Relaxed surfaces of K2MgSnTe4 (I-42m)

Miller indices refer to the conventional cell with roughly a = 8.7 Å, c = 7.3 Å. A slab's termination, or an adsorbate's site, needn't be the most stable one. Unless it was free, the lattice is the bulk crystal's, which may come from another functional.

A (110) slab (6 K, 3 Mg, 3 Sn and 12 Te atoms), relaxed in r2SCAN+rVV10:
24
Lattice="7.0932 0 0 -3.3644 6.2445 0 0 0 33.8301" pbc="T T F"
K -0.699 4.694 8.101
Te 0.901 1.498 8.628
Sn 7.07 0.028 10.805
Mg 1.883 3.085 10.799
Te 4.636 3.66 10.806
Te 0.993 5.799 10.849
Te 0.898 1.529 12.942
K 4.476 1.564 13.869
K -0.757 4.686 13.863
Te 2.767 4.638 14.777
Te 2.79 0.51 16.915
Te -0.876 2.698 16.915
Sn 1.864 3.124 16.915
Mg 3.726 6.241 16.915
Te 2.767 4.638 19.053
K 4.476 1.564 19.961
K -0.757 4.686 19.967
Te 0.898 1.529 20.888
Sn 7.07 0.028 23.025
Mg 1.883 3.085 23.031
Te 4.636 3.66 23.024
Te 0.993 5.799 22.981
Te 0.901 1.498 25.202
K -0.699 4.694 25.729

A (110) slab (6 K, 3 Mg, 3 Sn and 12 Te atoms), relaxed in r2SCAN+rVV10 with the first 12 atoms held:
24
Lattice="7.0932 0 0 -3.3644 6.2445 0 0 0 32.922" pbc="T T F"
Te 0.906 1.517 12.962
K 4.479 1.561 13.87
K -0.75 4.683 13.87
Te 2.77 4.639 14.778
Mg 0 0 16.915
Te 2.794 0.51 16.915
Te -0.876 2.701 16.915
Sn 1.864 3.122 16.915
Te 2.77 4.639 19.052
K 4.479 1.561 19.96
K -0.75 4.683 19.96
Te 0.906 1.517 20.868
K 4.603 1.512 8.203
K -0.852 4.77 8.203
Te 1.051 1.761 8.291
Sn 0.015 0.025 10.754
Mg 1.828 3.062 10.804
Te 4.608 3.538 10.87
Te 0.929 5.735 10.87
Te 4.637 3.605 22.998
Te 0.974 5.792 22.998
Sn 3.708 6.21 22.993
Mg 1.845 3.09 23.073
Te 0.867 1.452 25.11

A (100) slab (6 K, 3 Mg, 3 Sn and 12 Te atoms), relaxed in r2SCAN+rVV10:
24
Lattice="7.2731 0 0 0 8.6126 0 0 0 27.1946" pbc="T T F"
Te 1.884 1.557 7.738
Te 5.389 7.055 7.738
Mg 0 0 9.171
Sn 3.637 0 9.188
K 0 4.306 9.385
K 3.637 4.306 9.385
Te 5.408 1.51 10.72
Te 1.865 7.102 10.72
Te 1.769 2.78 12.104
Te 5.504 5.832 12.104
K 0 0 13.597
K 3.637 0 13.597
Sn 0 4.306 13.597
Mg 3.637 4.306 13.597
Te 5.504 2.78 15.091
Te 1.769 5.832 15.091
Te 1.865 1.51 16.475
Te 5.408 7.102 16.475
K 0 4.306 17.81
K 3.637 4.306 17.81
Mg 0 0 18.024
Sn 3.637 0 18.006
Te 5.389 1.557 19.456
Te 1.884 7.055 19.456
